Relaxed surfaces of CuO4Co2H (P321)

Miller indices refer to the conventional cell with roughly a = 4.9 Å, c = 10.0 Å. A slab's termination, or an adsorbate's site, needn't be the most stable one. Unless it was free, the lattice is the bulk crystal's, which may come from another functional.

A (0001) slab (24 Co, 12 Cu, 12 H and 48 O atoms), relaxed in r2SCAN+U:
96
Lattice="4.9222 0 0 0 8.5254 0 0 0 34.1853" pbc="T T F"
H 0.001 0 7.283
H 0.044 2.965 7.306
H 2.429 6.949 7.307
O 0.004 8.523 8.244
O 2.458 1.425 8.26
O 0.009 2.866 8.262
O 2.46 4.269 8.293
O 0.004 5.678 8.294
O 2.454 7.076 8.259
Co 3.264 0.038 9.225
Co 0.862 1.428 9.227
Co 3.246 2.851 9.225
Co 0.843 4.295 9.246
Co 3.303 5.642 9.247
Co 0.797 7.061 9.246
O 1.65 0.013 10.193
O 4.106 1.409 10.191
O 1.644 2.823 10.212
O 4.097 4.255 10.225
O 1.631 5.694 10.228
O 4.107 7.121 10.207
Cu 1.648 0.012 12.057
Cu 4.1 1.411 12.051
Cu 1.644 2.83 12.068
Cu 4.093 4.262 12.072
Cu 1.629 5.688 12.078
Cu 4.109 7.112 12.062
O 4.1 1.426 13.912
O 1.639 2.848 13.922
O 4.102 4.262 13.927
O 1.642 5.68 13.929
O 4.098 7.1 13.918
O 1.638 8.524 13.913
Co 0.803 1.42 14.891
Co 3.295 2.841 14.892
Co 0.811 4.248 14.897
Co 3.27 5.699 14.896
Co 0.829 7.121 14.895
Co 3.288 8.512 14.89
O 4.92 0.002 15.851
O 2.461 1.417 15.851
O 4.918 2.837 15.851
O 2.46 4.261 15.866
O 4.92 5.687 15.86
O 2.462 7.11 15.85
H 2.461 1.42 16.897
H 2.46 4.26 16.93
H 4.92 5.684 16.913
H 4.921 0.003 17.256
H 0 2.842 17.288
H 2.459 7.104 17.272
O 4.921 0.001 18.32
O 2.457 1.426 18.335
O 4.922 2.845 18.335
O 2.459 4.261 18.334
O 0.001 5.678 18.335
O 2.459 7.101 18.325
Co 3.272 0.015 19.288
Co 0.834 1.422 19.294
Co 3.264 2.843 19.295
Co 0.827 4.276 19.295
Co 3.29 5.667 19.29
Co 0.809 7.089 19.289
O 1.641 0.001 20.258
O 4.1 1.415 20.263
O 1.638 2.836 20.274
O 4.099 4.264 20.272
O 1.637 5.688 20.267
O 4.103 7.108 20.256
Cu 1.632 0.001 22.113
Cu 4.105 1.433 22.118
Cu 1.639 2.852 22.134
Cu 4.109 4.251 22.128
Cu 1.648 5.677 22.124
Cu 4.09 7.1 22.107
O 1.636 0.008 23.96
O 4.105 1.44 23.974
O 1.645 2.854 23.995
O 4.111 4.25 23.993
O 1.646 5.667 23.979
O 4.092 7.094 23.957
Co 3.258 5.727 24.939
Co 0.842 7.146 24.938
Co 3.304 8.493 24.939
Co 0.785 1.412 24.961
Co 3.323 2.835 24.958
Co 0.803 4.224 24.96
O 2.47 1.397 25.923
O 4.919 2.837 25.925
O 2.465 4.265 25.942
O 4.915 5.713 25.926
O 2.465 7.11 25.891
O 4.921 8.519 25.893
H 2.506 1.298 26.879
H 2.462 4.263 26.903
H 4.89 5.839 26.879

A (11-20) slab (30 Co, 15 Cu, 15 H and 60 O atoms), relaxed in r2SCAN+U with the first 42 atoms held:
120
Lattice="8.5254 0 0 0 10.0227 0 0 0 25.626" pbc="T T F"
Cu 1.421 0 11.172
Cu 4.263 0 11.171
Cu 7.105 0 11.172
O 1.422 1.855 11.173
O 4.261 1.855 11.172
O 7.105 1.855 11.17
O 1.421 8.167 11.17
O 4.264 8.167 11.172
O 7.103 8.167 11.173
O 0 3.804 11.992
O 2.842 3.782 11.992
O 5.684 3.785 11.992
H 5.684 4.844 11.992
H 0 5.011 11.992
H 2.842 5.179 11.992
O 0 6.219 11.992
O 2.842 6.237 11.992
O 5.684 6.241 11.992
Co 1.426 2.829 12.801
Co 4.25 2.829 12.814
Co 7.112 2.829 12.823
Co 1.413 7.194 12.823
Co 4.276 7.194 12.814
Co 7.099 7.194 12.801
Cu 0 0 13.633
Cu 2.842 0 13.633
Cu 5.683 0 13.633
O 2.842 1.855 13.632
O 5.685 1.855 13.634
O 8.524 1.855 13.633
O 0.001 8.167 13.633
O 2.841 8.167 13.634
O 5.683 8.167 13.632
O 1.421 3.785 14.453
O 4.263 3.804 14.453
O 7.105 3.782 14.453
H 1.421 4.844 14.453
H 4.263 5.011 14.453
H 7.105 5.179 14.453
O 1.421 6.241 14.453
O 4.263 6.219 14.453
O 7.105 6.237 14.453
H 5.681 4.745 7.003
H 2.845 5.278 7.003
O 2.839 3.733 7.104
O 5.681 3.726 7.069
O 0.006 3.795 7.128
H 0 5.011 7.1
O 8.519 6.227 7.128
O 2.844 6.296 7.069
O 5.686 6.289 7.104
Co 1.434 2.917 7.903
Co 4.232 2.905 7.911
Co 7.124 2.915 7.919
Co 1.402 7.108 7.919
Co 4.294 7.117 7.911
Co 7.092 7.105 7.903
O 2.842 1.854 8.711
O 5.689 1.851 8.696
O 8.52 1.856 8.703
O 0.005 8.167 8.703
O 2.836 8.172 8.696
O 5.683 8.169 8.711
Cu 0 0 8.817
Cu 2.841 0 8.819
Cu 5.685 0 8.819
O 1.419 3.782 9.535
O 4.268 3.801 9.529
O 7.101 3.777 9.536
H 1.421 4.837 9.504
H 4.263 5.011 9.501
H 7.105 5.185 9.504
O 1.425 6.246 9.536
O 4.257 6.222 9.529
O 7.106 6.241 9.535
Co 5.69 2.819 10.333
Co 8.51 2.821 10.35
Co 0.015 7.201 10.35
Co 2.836 7.204 10.333
Co 2.851 2.823 10.361
Co 5.674 7.2 10.361
Co 2.849 2.84 15.284
Co 5.688 2.842 15.261
Co 8.514 2.842 15.276
Co 0.012 7.18 15.276
Co 2.837 7.181 15.261
Co 5.677 7.183 15.284
O 1.421 1.865 16.067
O 4.263 1.865 16.065
O 7.105 1.869 16.069
O 1.421 8.153 16.069
O 4.263 8.158 16.065
O 7.105 8.158 16.067
Cu 4.263 0 16.182
Cu 7.106 0.001 16.186
Cu 1.419 10.022 16.186
O 0.002 3.798 16.943
O 5.68 3.775 16.941
H 5.679 4.819 16.934
H 0 5.011 16.933
H 2.846 5.204 16.934
O 2.845 6.248 16.941
O 8.523 6.225 16.943
O 2.844 3.759 16.95
O 5.682 6.263 16.95
Co 1.428 2.721 17.693
Co 4.245 2.71 17.7
Co 7.115 2.72 17.704
Co 1.41 7.302 17.704
Co 4.28 7.313 17.7
Co 7.097 7.302 17.693
Cu 0 0 18.437
Cu 5.689 0.007 18.438
Cu 2.836 10.015 18.438
O 2.839 1.819 18.481
O 5.69 1.832 18.485
O 8.522 1.83 18.48
O 0.004 8.193 18.48
O 2.835 8.191 18.485
O 5.686 8.204 18.481

A (11-21) slab (30 Co, 15 Cu, 15 H and 60 O atoms), relaxed in r2SCAN+U with the first 48 atoms held:
120
Lattice="8.5254 0 0 4.2627 10.3204 0 0 0 26.8922" pbc="T T F"
O 2.842 2.499 11.517
O 5.684 2.502 11.518
O 8.525 2.52 11.522
H 5.684 3.531 11.77
H 8.525 3.693 11.81
O 4.264 6.953 11.767
O 7.103 6.953 11.767
O 9.946 6.954 11.765
H 2.842 3.855 11.85
Co 1.426 1.381 12.075
Co 4.25 1.378 12.088
Co 7.112 1.375 12.097
O 2.842 4.883 12.103
O 5.684 4.887 12.104
O 8.525 4.866 12.098
Cu 4.263 8.755 12.208
Cu 7.105 8.755 12.209
Cu 9.946 8.755 12.209
O 2.842 0.237 12.65
O 5.685 0.237 12.652
O 8.524 0.237 12.652
Co 4.276 5.616 13.129
Co 7.099 5.62 13.116
Co 9.939 5.614 13.138
O 1.421 1.916 13.908
O 4.263 1.934 13.912
O 7.105 1.912 13.907
H 1.421 2.944 14.16
H 4.263 3.106 14.2
H 7.105 3.269 14.24
O 2.841 6.366 14.157
O 5.683 6.367 14.155
O 8.527 6.366 14.157
Co 2.85 0.789 14.487
Co 5.689 0.794 14.465
Co 8.512 0.791 14.478
O 4.263 4.279 14.488
O 7.105 4.297 14.493
O 9.946 4.3 14.494
Cu 5.683 8.168 14.599
Cu 8.525 8.169 14.598
Cu 11.368 8.168 14.599
O 5.685 9.97 15.042
O 8.524 9.97 15.042
O 11.368 9.971 15.04
Co 2.836 5.033 15.506
Co 5.676 5.027 15.528
Co 8.539 5.029 15.519
H 2.839 5.386 6.819
O 2.841 6.217 7.304
O 5.695 6.159 7.375
O 8.514 6.163 7.374
Co 7.104 6.716 8.34
Co 4.327 6.749 8.351
Co 9.882 6.751 8.35
O 1.423 3.009 9.11
O 4.26 3.006 9.101
O 7.106 3.004 9.095
H 7.103 4.013 9.248
H 4.267 4.01 9.268
H 9.944 4.013 9.273
O 5.68 7.566 9.397
O 8.528 7.564 9.402
O 11.368 7.578 9.366
Co 2.842 2.007 9.749
Co 5.686 2.007 9.73
Co 8.523 2.015 9.745
O 4.259 5.499 9.696
O 7.104 5.486 9.705
O 9.95 5.501 9.694
Cu 5.663 9.318 9.936
Cu 8.543 9.318 9.938
Cu 11.37 9.321 9.928
O 1.417 0.832 10.255
O 4.265 0.829 10.255
O 7.106 0.835 10.252
Co 2.842 6.231 10.696
Co 5.684 6.21 10.72
Co 8.525 6.209 10.715
O 2.842 1.341 16.292
O 8.529 1.341 16.294
O 5.687 1.354 16.297
O 4.263 5.791 16.517
O 7.103 5.791 16.529
O 9.947 5.791 16.52
H 5.687 2.381 16.564
H 2.844 2.738 16.655
H 8.52 2.719 16.664
Co 1.419 0.229 16.838
Co 4.254 0.227 16.846
Co 7.121 0.222 16.88
O 2.843 3.737 16.936
O 5.68 3.738 16.943
O 8.522 3.731 16.937
Cu 4.268 7.573 17.056
Cu 7.11 7.583 17.064
Cu 9.937 7.576 17.057
O 4.268 9.402 17.406
O 7.111 9.422 17.42
O 9.941 9.407 17.405
Co 4.281 4.59 17.916
Co 7.087 4.574 17.919
Co 9.942 4.587 17.932
O 7.111 0.695 18.724
O 1.396 0.754 18.717
O 4.29 0.756 18.719
H 1.277 1.684 18.931
H 4.396 1.689 18.927
O 2.84 5.233 18.906
O 5.681 5.26 18.895
O 8.527 5.252 18.899
Co 4.226 9.832 19.195
Co 7.108 9.837 19.242
Co 9.991 9.834 19.195
Cu 5.702 7.046 19.281
Cu 8.514 7.04 19.285
Cu 11.363 7.015 19.275
O 11.37 8.773 19.749
O 5.698 8.805 19.772
O 8.518 8.804 19.77

A (11-22) slab (30 Co, 15 Cu, 15 H and 60 O atoms), relaxed in r2SCAN+U with the first 54 atoms held:
120
Lattice="8.5254 0 0 0 11.1661 0 0 0 27.403" pbc="T T F"
H 5.684 2.178 11.341
H 0 2.328 11.414
H 2.842 2.479 11.488
O 2.842 9.939 11.495
O 5.685 9.938 11.497
O 8.524 9.938 11.496
O 0 3.412 11.947
O 2.842 3.429 11.955
O 5.684 3.432 11.957
O 1.421 5.523 12.068
O 4.264 5.523 12.07
O 7.103 5.522 12.07
Cu 1.421 7.188 12.887
Cu 4.263 7.188 12.887
Cu 7.105 7.188 12.887
O 1.421 0.143 13.083
O 7.105 0.14 13.081
O 4.263 0.16 13.091
Co 1.413 3.921 13.122
Co 4.276 3.925 13.114
Co 7.099 3.931 13.102
Co 2.85 10.084 13.407
Co 5.689 10.094 13.387
Co 8.512 10.089 13.399
H 1.421 1.093 13.55
H 4.263 1.244 13.623
H 7.105 1.394 13.697
O 1.422 8.853 13.706
O 4.261 8.853 13.705
O 7.105 8.854 13.704
O 1.421 2.347 14.166
O 4.263 2.327 14.156
O 7.105 2.344 14.164
O 0.001 4.438 14.279
O 2.841 4.437 14.279
O 5.683 4.438 14.277
Cu 0 6.103 15.096
Cu 2.842 6.103 15.096
Cu 5.683 6.103 15.096
Co 0.013 2.84 15.323
Co 2.836 2.846 15.311
Co 5.676 2.836 15.331
O 0 10.241 15.3
O 2.842 10.221 15.29
O 5.684 10.224 15.292
Co 1.426 9.01 15.596
Co 4.25 9.004 15.608
Co 7.112 9 15.616
H 5.684 0.009 15.759
H 0 0.159 15.833
H 2.842 0.309 15.906
O 2.842 7.769 15.913
O 5.685 7.768 15.915
O 8.524 7.769 15.915
H 2.843 5.179 6.83
O 2.847 5.825 7.541
O 5.694 5.765 7.583
O 8.519 5.752 7.596
Co 1.36 6.07 8.702
Co 4.335 6.096 8.674
Co 7.118 6.098 8.658
H 7.194 3.719 9.21
H 4.176 3.693 9.254
O 4.24 4.536 9.721
O 7.119 4.541 9.712
O 1.427 4.557 9.748
O 0.009 6.626 9.904
O 2.849 6.639 9.875
O 5.678 6.614 9.906
Cu 0.015 8.231 10.796
Cu 2.847 8.229 10.788
Cu 5.665 8.224 10.801
O 0 1.226 10.931
O 2.845 1.195 10.906
O 5.682 1.217 10.896
Co 0.038 5.021 10.901
Co 2.803 5.045 10.889
Co 5.683 5.015 10.932
Co 1.43 0.085 11.246
Co 4.241 0.073 11.257
Co 7.118 0.073 11.261
O 0 1.234 16.383
O 2.845 1.249 16.395
O 5.677 1.26 16.405
O 7.104 3.345 16.469
O 1.422 3.351 16.462
O 4.262 3.362 16.459
Cu 1.434 4.964 17.395
Cu 4.261 4.974 17.406
Cu 7.092 4.959 17.393
Co 7.097 1.844 17.537
Co 1.41 1.861 17.548
Co 4.279 1.879 17.55
O 1.408 9.147 17.541
O 7.103 9.138 17.503
O 4.272 9.163 17.529
Co 5.724 7.925 17.806
Co 8.492 7.906 17.837
Co 2.837 7.895 17.868
H 4.322 10.023 17.959
O 1.432 6.683 18.096
O 4.263 6.703 18.111
O 7.093 6.685 18.09
H 1.329 9.95 18.067
O 0.004 2.286 18.64
O 2.836 2.3 18.646
O 5.684 2.31 18.647
Cu 8.522 3.948 19.402
Cu 2.85 3.96 19.419
Cu 5.679 3.974 19.424
O 2.831 7.989 19.728
O 5.709 8.032 19.731
O 8.52 7.972 19.718
Co 1.414 6.742 19.932
Co 7.147 6.712 19.936
Co 4.218 6.729 19.955
H 5.822 8.903 20.125
O 8.523 5.56 20.244
O 2.849 5.577 20.26
O 5.675 5.589 20.265

A (10-10) slab (18 Co, 9 Cu, 9 H and 36 O atoms), relaxed in r2SCAN+U:
72
Lattice="4.9222 0 0 0 10.0227 0 0 0 25.518" pbc="T T F"
O 4.854 3.711 7.039
O 1.729 1.788 7.115
H 4.828 4.723 7.107
O 4.823 6.291 7.09
O 1.718 8.19 7.131
Co 3.268 2.748 7.187
Co 3.307 7.217 7.21
Cu 1.721 9.998 7.269
H 2.497 5.185 8.433
Co 0.807 7.2 8.446
O 4.129 1.835 8.502
Co 0.835 2.805 8.451
O 2.467 3.757 8.457
O 2.444 6.23 8.496
O 4.115 8.162 8.537
Cu 4.056 10.009 8.502
O 1.644 1.851 9.913
Co 3.295 2.821 9.902
O 0.002 3.774 9.884
H 4.91 5.169 9.915
O 4.916 6.229 9.928
O 1.645 8.154 9.943
Cu 1.65 10.014 9.923
Co 3.271 7.188 9.961
O 4.105 1.855 11.326
Co 0.809 2.83 11.309
O 2.464 3.783 11.314
H 2.467 4.842 11.329
Cu 4.096 10.019 11.333
O 2.46 6.234 11.359
Co 0.829 7.184 11.358
O 4.098 8.159 11.352
O 1.638 1.859 12.746
O 4.917 3.806 12.739
Cu 1.639 0 12.759
Co 3.281 2.832 12.752
H 4.913 5.011 12.759
O 4.917 6.216 12.779
Co 3.281 7.191 12.766
O 1.638 8.164 12.772
Cu 4.096 0.004 14.185
O 4.098 1.864 14.166
Co 0.829 2.838 14.16
O 2.46 3.789 14.159
H 2.467 5.181 14.189
O 2.464 6.239 14.204
Co 0.809 7.193 14.209
O 4.105 8.168 14.192
Cu 1.65 0.009 15.595
O 1.645 1.868 15.575
Co 3.271 2.835 15.557
O 4.916 3.794 15.59
H 4.91 4.854 15.603
O 0.002 6.249 15.634
Co 3.295 7.202 15.616
O 1.644 8.172 15.605
Cu 4.056 0.014 17.016
O 4.115 1.861 16.981
O 2.444 3.793 17.022
O 4.129 8.188 17.016
Co 0.807 2.822 17.072
H 2.497 4.838 17.085
O 2.467 6.265 17.061
Co 0.835 7.218 17.067
Cu 1.721 0.025 18.249
Co 3.307 2.805 18.309
Co 3.268 7.275 18.331
O 1.718 1.833 18.387
O 4.823 3.732 18.428
H 4.828 5.299 18.411
O 1.729 8.235 18.403
O 4.854 6.312 18.479
